Relaxed crystal structures

Pb2MgCdO6 (R3), relaxed in r2SCAN:
{"group": "R3", "cell": {"a": 5.57, "c": 14.541}, "sites": [["Cd", "3a", 0, 0, 0.36], ["Mg", "3a", 0, 0, 0.6379], ["Pb", "3a", 0, 0, 0.1391], ["Pb", "3a", 0, 0, 0.8513], ["O", "9b", 0.3005, -0.015, 0.2395], ["O", "9b", 0.7032, 0.974, 0.7404]]}

PbMg(TeO3)2 (R-3), relaxed in r2SCAN:
{"group": "R-3", "cell": {"a": 5.577, "c": 17.324}, "sites": [["Pb", "3a", 0, 0, 0], ["Mg", "3b", 0, 0, 0.5], ["Te", "6c", 0, 0, 0.2744], ["O", "18f", 0.2976, -0.0286, 0.2339]]}

PbMg(TeO3)2 (P3m1), relaxed in r2SCAN:
{"group": "P3m1", "cell": {"a": 5.782, "c": 6.396}, "sites": [["Pb", "1a", 0, 0, 0], ["Mg", "1a", 0, 0, 0.4791], ["Te", "1b", "1/3", "2/3", 0.4109], ["Te", "1c", "2/3", "1/3", 0.8031], ["O", "3d", 0.1672, 0.8328, 0.2754], ["O", "3d", 0.8335, 0.1665, 0.677]]}

PbMg(TeO3)2 (P-3m1), relaxed in r2SCAN:
{"group": "P-3m1", "cell": {"a": 5.834, "c": 6.491}, "sites": [["Pb", "1a", 0, 0, 0], ["Mg", "1b", 0, 0, 0.5], ["Te", "2d", "1/3", "2/3", 0.1863], ["O", "6i", 0.1644, 0.8356, 0.2985]]}

PbMg(TeO3)2 (P-3m1), relaxed in r2SCAN:
{"group": "P-3m1", "cell": {"a": 5.823, "c": 6.377}, "sites": [["Pb", "1a", 0, 0, 0], ["Mg", "1b", 0, 0, 0.5], ["Te", "2d", "1/3", "2/3", 0.4296], ["O", "6i", 0.1669, 0.8331, 0.2987]]}
